Relaxed structures from a DFT study of interstitial H near the interface of HfO2/SiO2 on Si(110)

They can include metastable forms and reference structures, such as a clean host or a free molecule. Learned potentials proposed many of the starting structures, and made any amorphous part.

A periodic cell (H5Hf34O130Si122, net moment 1 μB), relaxed in r2SCAN:
291
Lattice="10.8885 0 0 0 11.549 0 -0.6497 0.8591 35.8661" pbc="T T T"
Si 2.388 5.878 0.149
Si 8.006 6.028 0.236
Si 6.752 3.98 0.315
Si 1.174 7.936 0.307
Si 6.684 7.991 0.252
Si 2.543 9.887 0.261
Si 7.883 10.047 0.334
Si 6.479 0.393 0.505
Si 8.087 2.062 0.491
Si 2.564 2.153 0.464
Si 1.093 3.964 0.515
Si 1.215 0.242 0.557
Si 3.915 5.975 2.064
Si 9.325 5.992 2.24
Si 5.291 7.92 2.179
Si 3.879 9.816 2.23
Si 5.351 4.084 2.252
Si 10.713 7.929 2.269
Si 9.313 9.863 2.261
Si 5.173 0.222 2.391
Si 10.749 0.182 2.444
Si 9.422 2.112 2.396
Si 3.923 2.197 2.363
Si 10.683 4.069 2.425
Si 2.583 5.994 4.102
Si 6.633 0.197 4.234
Si 7.98 2.13 4.245
Si 6.653 4.082 4.213
Si 8.004 6.005 4.189
Si 1.18 7.899 4.197
Si 6.609 7.899 4.153
Si 2.557 9.804 4.198
Si 7.985 9.816 4.206
Si 1.238 0.197 4.295
Si 2.537 2.169 4.258
Si 1.196 4.098 4.291
Si 5.276 0.205 6.145
Si 5.282 4.069 6.127
Si 3.907 5.984 6.086
Si 9.355 5.993 6.126
Si 5.276 7.895 6.09
Si 10.738 7.898 6.144
Si 3.93 9.818 6.123
Si 9.355 9.816 6.138
Si 10.718 0.2 6.155
Si 3.929 2.143 6.15
Si 9.363 2.136 6.168
Si 10.72 4.074 6.211
Si 1.225 0.196 8.026
Si 7.99 5.985 8.038
Si 6.609 7.89 8.022
Si 6.63 0.207 8.067
Si 2.574 2.133 8.073
Si 7.999 2.134 8.099
Si 1.209 4.052 8.135
Si 6.636 4.055 8.058
Si 2.579 5.965 8.065
Si 1.226 7.904 8.061
Si 2.584 9.824 8.065
Si 7.974 9.811 8.062
Si 9.414 5.992 9.908
Si 5.253 7.881 9.948
Si 10.696 11.729 9.866
Si 3.896 2.137 10.025
Si 9.404 2.124 10.01
Si 5.315 4.026 10.011
Si 3.92 5.928 10.032
Si -0.139 7.915 9.972
Si 3.917 9.824 10.029
Si 9.35 9.815 9.978
Si 5.274 11.754 9.99
Si -0.158 4.07 10.071
Si 1.13 11.728 11.744
Si 6.855 4.013 11.825
Si 8.097 5.985 11.809
Si 6.709 7.865 11.774
Si 2.375 2.166 11.857
Si 1.249 7.86 11.878
Si 8.033 9.817 11.945
Si 6.674 11.769 11.874
Si 8.123 2.054 11.987
Si 2.554 5.935 11.992
Si 2.524 9.838 11.962
Si 1.035 4.067 12.132
Si 5.152 0.429 13.628
Si 3.829 2.333 13.618
Si 5.371 4.087 13.556
Si 5.386 7.993 13.669
Si 4.102 9.91 13.734
Si -0.107 11.692 13.701
Si 4.069 5.995 13.818
Si 9.292 5.986 13.818
Si -0.065 7.772 13.791
Si 9.502 9.676 13.839
Si 9.258 1.884 14.112
Si 10.465 3.986 14.175
O 1.265 11.814 14.667
H 5.854 0.674 14.891
H 8.297 6.208 14.906
O 6.376 8.328 14.934
O 3.273 2.775 15.142
O 5.62 3.942 15.226
O 0.838 7.798 15.198
O 3.498 5.468 15.307
O 8.78 9.31 15.285
O 8.274 1.442 15.382
O 3.853 9.669 15.355
O 0.285 4.223 15.676
Si 4.092 4.022 15.876
Si 7.295 9.2 15.929
O 6.872 10.76 16.115
Si 1.277 11.517 16.246
O 0.438 10.143 16.417
Si 7.66 0.552 16.619
Si 0.926 8.607 16.588
Si 3.46 9.878 16.887
O 2.724 11.325 16.928
O 0.55 1.161 16.992
Si -0.089 4.486 17.22
O 2.428 8.653 17.191
O 7.205 8.43 17.329
O 9.442 5.366 17.373
O 6.594 1.411 17.5
O 4.029 3.908 17.462
O 8.844 11.611 17.617
O -0.038 7.999 17.703
O 1.103 5.229 18.031
O 10.447 3.15 18.056
O 4.558 9.873 18.074
Si 0.508 1.906 18.403
O 7.079 5.842 18.641
Si 8.669 5.721 18.727
O 1.961 2.292 19.028
Si 6.541 1.76 19.094
O 9.005 7.294 19.185
Hf 6.864 7.89 19.163
Si 10.504 7.968 19.262
O 7.36 3.108 19.378
Hf 3.721 3.619 19.399
Hf 9.16 11.1 19.482
O -0.075 0.97 19.626
Si 1.301 5.516 19.638
O 4.765 7.828 19.609
Si 4.228 9.409 19.616
O 5.032 2.003 19.684
O 7.764 9.566 19.831
O 7.294 0.546 19.92
O 2.882 5.548 19.896
O 0.617 6.954 20.015
O 10.41 9.407 20.001
O 9.018 4.957 20.113
O 2.731 9.734 20.075
O 0.613 4.355 20.527
O 5.062 4.757 20.498
Hf 7.015 4.489 20.747
O 5.246 10.013 20.712
O 6.706 6.697 21.015
Hf 1.658 1.438 21.059
O 3.05 2.898 21.191
Hf 4.468 6.593 21.365
Hf 6.931 10.693 21.536
O 9.05 11.262 21.53
O 3.197 11.946 21.71
Hf 10.115 4.68 21.946
O 3.072 7.941 21.996
O 0.729 11.178 21.99
O 6.386 3.04 22.105
O 9.548 7.4 22.108
Hf 2.482 9.973 22.087
Hf 4.586 2.026 22.199
Hf 9.991 9.411 22.249
O 8.077 4.995 22.553
O 7.819 9.177 22.606
O 5.799 11.92 22.579
O 9.479 2.872 22.685
O 1.05 2.125 22.832
O 3.385 5.597 22.796
Hf 7.717 7.095 22.797
O 0.942 8.77 22.957
O 0.514 5.563 23.065
O 5.592 7.388 23.107
Hf 10.165 0.87 23.217
Hf 1.803 6.992 23.453
Hf 7.611 2.903 23.748
O 3.759 10.006 23.734
O 3.695 3.028 23.81
O 8.274 0.985 23.936
O 9.81 10.501 23.911
O 5.972 4.733 24.478
Hf 4.009 4.895 24.54
Hf 4.891 11.701 24.487
Hf 4.901 8.525 24.593
O 6.279 10.103 24.622
Hf 1.89 2.356 24.728
O 6.034 1.895 24.757
O 8.326 6.652 24.758
O 3.313 7.136 24.878
O 0.162 1.203 25.024
O 3.073 0.824 25.272
O 2.039 4.349 25.273
Hf 8.224 10.593 25.358
O 0.666 6.869 25.461
O 7.937 3.52 25.669
O 9.527 9.15 25.937
Hf 7.105 5.44 26.035
O 5.866 7.126 26.037
Hf 9.722 7.3 26.077
O 8.853 12.063 26.497
O 4.441 9.267 26.586
O 5.207 11.863 26.605
Hf 6.426 2.323 26.718
O 3.906 5.441 26.679
Hf 1.774 5.675 26.779
O 1.577 2.146 26.901
Hf -0.153 12.171 27.034
O 7.336 9.954 27.096
O 4.39 2.622 27.197
Hf 3.252 0.885 27.381
O 6.251 4.259 27.45
O 8.549 6.178 27.389
Hf 4.42 7.386 27.442
O 1.748 10.928 27.364
O 0.12 4.844 27.618
O 2.352 7.572 27.651
Hf 5.662 10.265 27.878
O -0.344 7.741 28.15
Hf 1.254 9.2 28.27
Hf 4.413 4.224 28.437
O -0.474 10.521 28.449
O 6.804 1.584 28.503
O -0.477 1.862 28.476
O 2.456 4.58 28.49
H 9.855 8.248 28.636
Hf 1.054 3.079 28.723
O 5.284 8.558 28.934
Hf 9.658 5.592 29.037
O 4.908 6.111 29.014
O 4.249 11.483 29.004
O 2.594 1.872 29.303
O 8.052 11.282 29.717
O 8.165 4.583 29.8
Si 9.53 10.665 29.813
Si 7.286 1.138 29.966
O 1.797 9.103 30.101
O 0.134 4.327 30.155
O 9.266 9.126 30.186
O 4.7 3.307 30.313
Hf 4.081 1.157 30.597
O 9.68 6.729 30.649
Hf 5.347 7.267 30.619
O 8.308 2.168 30.656
O 6.003 0.894 30.911
O -0.446 11.447 30.885
O 7.209 7.636 31.026
Si 8.129 3.694 31.15
Si 8.776 7.945 31.181
O 3.994 8.415 31.421
Si 2.402 8.527 31.513
O 0.419 2.303 31.661
Si 0.028 3.882 31.729
Si 5.174 4.055 31.724
O 4.858 5.614 31.683
O 1.761 7.073 31.851
O 6.758 3.857 31.974
Si -0.223 0.878 32.141
O 3.274 11.77 32.122
O 9.367 4.053 32.155
O 1.084 4.683 32.648
O 9.037 8.442 32.694
O 1.992 9.503 32.722
O 4.358 3.122 32.798
O 9.269 1.087 32.92
Si 1.261 6.233 33.136
O 0.851 11.775 33.137
Si 2.281 11.032 33.164
O -0.213 6.665 33.611
Si 9.575 7.75 34.042
Si 4.321 3.073 34.432
O 2.247 6.452 34.425
Si 8.948 1.152 34.496
O 2.767 10.973 34.719
O 8.383 6.973 34.81
O 8.121 2.495 34.891
O 2.78 3.08 34.914
O 5.09 4.425 34.923
H 5.128 8.827 34.929
O 8.172 11.329 34.897
O 5.013 1.707 34.98
O -0.624 8.879 34.971
O -0.522 1.281 35.221
H -0.503 4.649 35.242

A periodic cell (H5Hf34O130Si122, net moment 1 μB), relaxed in r2SCAN:
291
Lattice="10.8885 0 0 0 11.549 0 -0.6497 0.8591 35.8661" pbc="T T T"
Si 2.404 5.856 0.158
Si 6.713 7.962 0.241
Si 2.557 9.859 0.237
Si 6.761 3.952 0.328
Si 8.024 5.987 0.263
Si 1.181 7.911 0.307
Si 7.904 10.026 0.312
Si 2.584 2.131 0.445
Si 1.235 0.218 0.541
Si 6.499 0.367 0.502
Si 8.105 2.039 0.489
Si 1.109 3.941 0.512
Si 3.929 5.958 2.068
Si 5.309 7.901 2.168
Si 3.891 9.795 2.214
Si 9.33 9.847 2.247
Si 5.356 4.062 2.255
Si 9.338 5.972 2.26
Si 10.725 7.91 2.271
Si 5.185 0.201 2.384
Si 10.771 0.162 2.435
Si 9.439 2.09 2.393
Si 3.931 2.174 2.354
Si 10.698 4.049 2.423
Si 2.592 5.98 4.101
Si 6.62 7.887 4.148
Si 6.642 0.181 4.229
Si 7.99 2.113 4.239
Si 6.662 4.065 4.211
Si 8.011 5.989 4.198
Si 1.19 7.886 4.198
Si 2.57 9.789 4.189
Si 7.997 9.803 4.193
Si 1.248 0.18 4.292
Si 2.546 2.152 4.251
Si 1.208 4.082 4.288
Si 5.282 0.194 6.139
Si 10.724 0.188 6.15
Si 3.935 2.131 6.144
Si 5.289 4.058 6.123
Si 3.916 5.974 6.083
Si 9.361 5.983 6.13
Si 5.283 7.886 6.086
Si 10.743 7.889 6.141
Si 3.937 9.808 6.119
Si 9.36 9.806 6.131
Si 9.369 2.125 6.164
Si 10.726 4.063 6.206
Si 7.991 5.98 8.037
Si 6.611 7.885 8.021
Si 1.228 11.738 8.023
Si 6.633 0.2 8.061
Si 2.576 2.127 8.065
Si 8.003 2.127 8.095
Si 1.212 4.046 8.13
Si 6.639 4.048 8.053
Si 2.582 5.96 8.059
Si 1.23 7.899 8.057
Si 2.587 9.819 8.061
Si 7.977 9.805 8.055
Si 9.414 5.994 9.905
Si 5.25 7.882 9.947
Si 10.698 11.725 9.863
Si 3.895 2.134 10.018
Si 9.405 2.12 10.007
Si 5.313 4.024 10.001
Si 3.918 5.928 10.027
Si -0.136 7.915 9.966
Si 3.913 9.824 10.03
Si 9.351 9.813 9.971
Si 5.273 11.751 9.981
Si -0.16 4.069 10.063
Si 1.121 11.73 11.748
Si 2.366 2.167 11.845
Si 6.856 4.017 11.809
Si 8.092 5.993 11.802
Si 6.703 7.873 11.777
Si 1.245 7.866 11.876
Si 8.035 9.819 11.941
Si 6.672 11.768 11.863
Si 8.116 2.055 11.981
Si 2.547 5.938 11.984
Si 2.523 9.843 11.971
Si 1.028 4.069 12.124
Si 5.37 4.093 13.531
Si 5.151 0.437 13.615
Si 3.826 2.338 13.597
Si 5.382 8.001 13.675
Si 4.099 9.92 13.75
Si -0.125 11.707 13.704
Si 4.067 6.002 13.801
Si 9.284 5.996 13.811
Si -0.068 7.78 13.79
Si 9.495 9.684 13.842
Si 9.229 1.894 14.117
Si 10.448 3.99 14.157
O 1.246 11.843 14.671
H 5.853 0.713 14.871
H 8.29 6.215 14.899
O 6.364 8.325 14.953
O 3.275 2.777 15.127
O 5.625 3.945 15.203
O 0.846 7.802 15.192
O 3.499 5.472 15.293
O 8.762 9.33 15.287
O 8.242 1.471 15.399
O 3.859 9.702 15.378
O 0.265 4.228 15.661
Si 4.097 4.026 15.845
Si 7.278 9.221 15.931
O 6.843 10.78 16.105
Si 1.253 11.532 16.246
O 0.426 10.149 16.399
Si 7.612 0.576 16.622
Si 0.924 8.618 16.578
Si 3.446 9.91 16.905
O 2.696 11.35 16.939
O 0.499 1.154 17.001
Si -0.122 4.502 17.197
O 2.419 8.678 17.202
O 9.413 5.391 17.349
O 7.191 8.481 17.349
O 4.04 3.916 17.435
O 6.527 1.407 17.521
O 8.786 11.643 17.637
O -0.051 8.009 17.686
O 10.414 3.169 18.038
O 1.071 5.25 18.002
O 4.535 9.923 18.104
Si 0.473 1.926 18.397
O 7.053 5.877 18.633
Si 8.644 5.753 18.704
O 1.933 2.31 19.005
Si 6.51 1.796 19.104
O 8.981 7.327 19.168
Hf 6.851 7.93 19.18
Si 10.48 7.999 19.241
O 7.308 3.16 19.335
Hf 3.647 3.711 19.35
Hf 9.118 11.13 19.495
O -0.111 1.008 19.636
Si 1.254 5.543 19.61
O 5.001 2.051 19.745
O 4.771 7.9 19.66
Si 4.224 9.477 19.655
O 2.841 5.58 19.849
O 7.711 9.619 19.877
O 7.256 0.608 19.968
O 0.587 6.981 19.999
O 10.379 9.442 19.969
O 9.001 4.981 20.084
O 2.726 9.794 20.119
O 0.583 4.361 20.479
O 5.024 4.772 20.497
Hf 7 4.545 20.721
O 5.223 10.117 20.752
O 6.703 6.713 21.006
Hf 1.609 1.463 21.068
O 2.994 2.954 21.139
Hf 4.486 6.631 21.41
O 9.032 11.292 21.534
Hf 6.909 10.759 21.605
O 3.175 12.025 21.776
Hf 10.098 4.654 21.922
Hf 4.591 2.096 21.975
O 3.085 7.959 22.014
O 0.72 11.196 21.991
O 6.392 3.05 22.052
O 9.545 7.443 22.086
Hf 2.486 9.993 22.133
Hf 9.991 9.43 22.233
O 8.076 5.019 22.528
O 7.787 9.203 22.589
O 5.657 12.002 22.628
O 9.446 2.867 22.678
O 1.014 2.16 22.823
O 3.399 5.568 22.791
Hf 7.733 7.121 22.806
O 0.945 8.779 22.945
O 0.518 5.545 22.992
O 5.602 7.395 23.094
Hf 10.135 0.873 23.231
Hf 1.782 6.976 23.45
O 3.759 2.881 23.719
Hf 7.58 2.911 23.743
O 3.786 10.021 23.748
O 8.234 0.976 23.896
O 9.781 10.484 23.895
O 5.985 4.677 24.435
Hf 4.017 4.82 24.523
Hf 4.877 8.492 24.611
O 6.289 10.123 24.633
Hf 4.97 11.676 24.581
Hf 1.904 2.289 24.735
O 8.338 6.737 24.747
O 6.052 1.872 24.792
O 3.33 7.118 24.832
O 0.189 1.14 25.009
O 3.128 0.769 25.254
O 2.071 4.272 25.251
O 0.678 6.811 25.357
Hf 8.272 10.548 25.425
O 7.964 3.521 25.641
Hf 7.155 5.449 26.005
O 5.867 7.079 25.982
O 9.708 9.231 26.018
Hf 9.794 7.348 26.119
O 8.878 12.041 26.493
O 3.888 5.394 26.631
O 4.494 9.225 26.585
O 5.261 11.804 26.643
Hf 6.454 2.351 26.733
Hf 1.741 5.662 26.786
O 1.593 2.056 26.887
O 7.36 9.854 27.098
Hf -0.1 12.072 27.053
O 4.404 2.57 27.161
O 8.579 6.146 27.325
Hf 3.254 0.808 27.407
O 6.231 4.282 27.394
Hf 4.445 7.317 27.431
O 1.75 10.843 27.361
O 0.134 4.671 27.565
O 2.435 7.529 27.587
Hf 5.702 10.195 27.932
O -0.134 7.431 27.986
Hf 1.137 9.043 28.244
Hf 4.392 4.171 28.412
O -0.421 1.749 28.502
O 6.819 1.683 28.525
O 2.454 4.563 28.468
O -0.473 10.451 28.478
Hf 1.034 3.054 28.709
O 5.311 8.466 28.912
Hf 9.774 5.704 28.978
O 4.891 6.045 29.016
O 4.284 11.452 29.017
O 2.652 1.866 29.264
O 8.141 11.4 29.655
O 8.238 4.694 29.754
Si 9.558 10.666 29.845
Si 7.343 1.216 29.966
O 0.185 4.365 30.127
O 1.759 8.98 30.052
H 6.279 10.157 30.238
O 4.714 3.304 30.305
O 9.165 9.218 30.346
Hf 4.128 1.159 30.589
O 8.349 2.265 30.641
O 9.759 6.788 30.639
Hf 5.347 7.212 30.62
O 6.062 0.931 30.912
O -0.382 11.462 30.882
O 7.217 7.536 31.02
Si 8.171 3.808 31.095
Si 8.774 7.923 31.2
O 4.005 8.418 31.373
Si 2.409 8.506 31.476
O 0.429 2.335 31.618
Si 0.057 3.921 31.7
Si 5.19 4.06 31.712
O 4.797 5.601 31.705
O 6.788 3.949 31.913
O 1.813 7.055 31.88
Si -0.184 0.907 32.124
O 9.402 4.13 32.128
O 3.325 11.777 32.117
O 1.126 4.671 32.649
O 1.986 9.531 32.643
O 4.422 3.092 32.792
O 8.972 8.343 32.752
O 9.303 1.101 32.904
Si 2.306 11.037 33.133
O 0.905 11.836 33.13
Si 1.306 6.214 33.153
O -0.164 6.646 33.636
Si 9.585 7.685 34.07
Si 4.351 3.05 34.423
O 2.289 6.425 34.448
Si 8.961 1.144 34.476
O 2.78 10.927 34.693
O 8.134 2.485 34.884
O 2.806 3.061 34.899
O 5.112 4.402 34.926
O 8.442 6.872 34.875
H 5.155 8.79 34.92
O 8.175 11.322 34.866
O 5.032 1.681 34.98
O -0.631 8.843 34.986
O -0.521 1.253 35.226
H -0.488 4.627 35.24

A periodic cell (H5Hf34O130Si122, charge +1), relaxed in r2SCAN:
291
Lattice="10.8885 0 0 0 11.549 0 -0.6497 0.8591 35.8661" pbc="T T T"
Si 2.394 5.858 0.135
Si 6.702 7.946 0.219
Si 2.569 9.848 0.213
Si 6.751 3.945 0.336
Si 8.026 5.97 0.283
Si 1.156 7.918 0.287
Si 7.88 10.018 0.271
Si 2.566 2.132 0.416
Si 1.228 0.204 0.519
Si 6.474 0.372 0.469
Si 8.105 2.023 0.455
Si 1.087 3.946 0.489
Si 3.912 5.955 2.057
Si 5.305 7.889 2.152
Si 3.877 9.789 2.207
Si 9.315 9.85 2.219
Si 3.908 2.17 2.338
Si 5.344 4.05 2.258
Si 9.326 5.973 2.279
Si 10.717 7.907 2.264
Si 10.778 0.148 2.426
Si 5.174 0.194 2.365
Si 9.433 2.081 2.37
Si 10.693 4.039 2.412
Si 2.586 5.972 4.09
Si 6.607 7.889 4.135
Si 6.625 0.182 4.213
Si 2.539 2.139 4.242
Si 7.986 2.103 4.221
Si 6.649 4.059 4.211
Si 7.999 5.979 4.207
Si 1.178 7.885 4.192
Si 2.565 9.778 4.183
Si 7.989 9.799 4.171
Si 1.237 0.176 4.293
Si 1.199 4.079 4.28
Si 5.276 0.187 6.132
Si 10.714 0.178 6.146
Si 3.921 2.13 6.143
Si 5.282 4.047 6.124
Si 3.903 5.971 6.075
Si 9.35 5.981 6.133
Si 5.276 7.876 6.077
Si 10.732 7.883 6.134
Si 3.924 9.81 6.118
Si 9.344 9.804 6.118
Si 9.356 2.123 6.156
Si 10.719 4.052 6.198
Si 1.208 0.192 8.023
Si 7.987 5.967 8.043
Si 1.215 7.9 8.05
Si 6.6 7.883 8.013
Si 7.97 9.794 8.046
Si 6.622 0.197 8.06
Si 2.563 2.119 8.063
Si 7.997 2.116 8.091
Si 1.195 4.049 8.13
Si 6.627 4.046 8.056
Si 2.571 5.955 8.053
Si 2.576 9.812 8.061
Si 9.402 5.997 9.916
Si 5.241 7.874 9.94
Si 10.684 11.71 9.864
Si 3.881 2.132 10.019
Si 9.386 2.122 10.018
Si 5.3 4.018 10.003
Si 3.9 5.93 10.023
Si -0.139 7.907 9.968
Si 3.898 9.823 10.032
Si 9.331 9.809 9.972
Si 5.264 11.742 9.98
Si -0.165 4.055 10.075
Si 2.349 2.149 11.834
Si 6.84 4.028 11.807
Si 8.088 5.992 11.816
Si 6.688 7.88 11.77
Si 1.099 11.721 11.752
Si 1.228 7.868 11.885
Si 6.654 11.771 11.871
Si 8.103 2.05 11.994
Si 2.535 5.923 11.987
Si 2.522 9.829 11.981
Si 8.034 9.812 11.952
Si 1.01 4.065 12.142
Si 5.356 4.078 13.532
Si 5.143 0.434 13.629
Si 3.795 2.339 13.596
Si 5.387 7.986 13.682
Si -0.131 11.71 13.715
Si 4.038 6.007 13.811
Si 9.269 5.992 13.826
Si -0.07 7.766 13.811
Si 4.089 9.92 13.779
Si 9.489 9.682 13.865
Si 9.204 1.891 14.134
Si 10.437 3.98 14.177
O 1.241 11.875 14.659
H 5.81 0.78 14.889
H 8.271 6.196 14.912
O 6.386 8.32 14.925
O 3.256 2.776 15.114
O 5.602 3.95 15.191
O 0.853 7.783 15.192
O 3.477 5.459 15.281
O 8.764 9.309 15.295
O 8.218 1.467 15.395
O 3.884 9.661 15.392
O 0.255 4.229 15.657
Si 4.077 4.018 15.861
Si 7.273 9.215 15.947
O 6.838 10.781 16.051
Si 1.258 11.534 16.238
O 0.443 10.14 16.337
Si 7.601 0.56 16.636
Si 0.923 8.612 16.583
Si 3.452 9.9 16.924
O 2.714 11.346 16.895
O 0.498 1.139 17.001
Si -0.139 4.495 17.207
O 2.416 8.674 17.201
O 9.392 5.377 17.332
O 7.164 8.479 17.347
O 4.023 3.9 17.434
O 6.511 1.387 17.519
O 8.783 11.614 17.618
O -0.07 8.026 17.675
O 10.403 3.149 18.017
O 1.053 5.255 17.987
O 4.535 9.927 18.113
Si 0.466 1.914 18.404
O 7.038 5.881 18.604
Si 8.625 5.745 18.695
O 1.925 2.299 18.999
Si 6.497 1.787 19.111
O 8.976 7.317 19.151
Hf 6.841 7.918 19.206
Si 10.468 7.995 19.241
O 7.291 3.155 19.316
Hf 3.643 3.705 19.378
Hf 9.1 11.117 19.506
O -0.125 0.994 19.629
Si 1.245 5.538 19.602
O 4.989 2.039 19.742
O 4.769 7.899 19.661
Si 4.228 9.476 19.675
O 2.83 5.566 19.827
O 7.705 9.613 19.866
O 7.246 0.598 19.965
O 0.589 6.983 19.978
O 10.372 9.439 19.96
O 8.986 4.967 20.068
O 2.728 9.796 20.12
O 0.565 4.357 20.46
O 5.021 4.771 20.494
Hf 6.994 4.528 20.726
O 5.233 10.112 20.762
O 6.715 6.704 20.992
Hf 1.6 1.443 21.078
O 2.986 2.944 21.139
Hf 4.493 6.633 21.436
O 9.024 11.283 21.531
Hf 6.909 10.757 21.638
O 3.17 12.015 21.776
Hf 10.092 4.65 21.922
Hf 4.585 2.086 21.994
O 6.389 3.04 22.047
O 3.085 7.954 22.013
O 0.712 11.183 21.99
O 9.551 7.425 22.079
Hf 2.485 9.983 22.146
Hf 9.993 9.418 22.238
O 8.073 5.012 22.521
O 7.789 9.18 22.567
O 5.652 12.002 22.64
O 9.446 2.866 22.681
O 1.011 2.146 22.825
O 3.402 5.554 22.78
Hf 7.74 7.106 22.818
O 0.526 5.527 22.981
O 0.945 8.767 22.951
O 5.609 7.371 23.086
Hf 10.127 0.866 23.248
Hf 1.781 6.961 23.457
O 3.767 2.872 23.718
O 3.789 10.018 23.741
Hf 7.574 2.909 23.758
O 8.227 0.974 23.889
O 9.761 10.469 23.891
O 6.003 4.654 24.432
Hf 4.035 4.819 24.522
Hf 4.886 8.497 24.617
O 6.306 10.112 24.608
Hf 4.978 11.666 24.608
Hf 1.903 2.281 24.738
O 6.059 1.861 24.815
O 8.35 6.741 24.753
O 3.336 7.088 24.824
O 0.186 1.131 25.017
O 2.075 4.265 25.229
O 3.135 0.771 25.256
O 0.668 6.803 25.355
Hf 8.274 10.524 25.461
O 7.983 3.508 25.645
Hf 7.165 5.432 26.022
O 5.873 7.051 25.964
O 9.756 9.254 26.042
Hf 9.799 7.362 26.132
O 4.478 9.203 26.534
O 8.872 12.037 26.507
O 3.898 5.364 26.616
O 5.269 11.789 26.655
Hf 6.482 2.31 26.764
Hf 1.746 5.642 26.769
O 1.597 2.066 26.886
O 7.355 9.797 27.09
Hf -0.102 12.068 27.069
O 4.435 2.551 27.194
O 8.587 6.148 27.328
O 1.752 10.848 27.344
Hf 3.256 0.813 27.414
O 6.265 4.245 27.411
Hf 4.424 7.319 27.39
O 0.134 4.685 27.569
O 2.41 7.504 27.56
O -0.154 7.459 28.008
Hf 5.727 10.209 27.99
Hf 1.159 9.048 28.232
Hf 4.406 4.185 28.406
O 6.863 1.554 28.526
O -0.404 1.752 28.515
O 2.462 4.578 28.465
O -0.429 10.462 28.521
Hf 1.046 3.066 28.705
O 5.155 8.477 28.886
Hf 9.784 5.732 28.984
O 4.938 6.051 28.982
O 4.244 11.467 29.02
O 2.659 1.901 29.277
O 8.229 4.765 29.778
H 6.426 10.267 29.803
O 8.332 11.485 29.834
Si 9.706 10.705 29.941
Si 7.382 1.21 30.009
O 1.82 8.998 30.032
O 0.184 4.372 30.132
O 4.745 3.329 30.301
O 9.354 9.274 30.514
Hf 4.161 1.171 30.575
O 8.331 2.341 30.648
Hf 5.366 7.276 30.566
O 9.787 6.8 30.667
O 6.083 0.983 30.947
O 7.252 7.612 30.89
O -0.152 11.485 30.925
Si 8.165 3.871 31.111
Si 8.797 7.945 31.198
O 4.042 8.448 31.425
Si 2.448 8.556 31.468
O 0.469 2.388 31.691
Si 0.059 3.961 31.707
Si 5.201 4.119 31.69
O 4.804 5.657 31.67
O 1.824 7.116 31.89
O 6.793 4.017 31.954
O 9.408 4.172 32.148
Si -0.087 0.94 32.167
O 3.369 11.832 32.153
O 1.99 9.593 32.623
O 1.134 4.721 32.651
O 4.417 3.165 32.786
O 8.858 8.256 32.798
O 9.354 1.075 32.891
Si 1.327 6.257 33.139
Si 2.354 11.075 33.143
O 0.974 11.916 33.243
O -0.128 6.688 33.677
Si 9.566 7.666 34.085
Si 8.939 1.125 34.436
Si 4.337 3.083 34.396
O 2.312 6.445 34.453
O 2.835 10.9 34.713
O 8.117 2.475 34.849
O 8.118 11.317 34.815
O 2.793 3.083 34.89
H 5.137 8.747 34.907
O 5.008 1.709 34.968
O 5.089 4.421 34.955
O 8.49 6.814 34.952
O 10.208 8.856 35
H -0.52 4.612 35.23
O -0.597 1.206 35.282
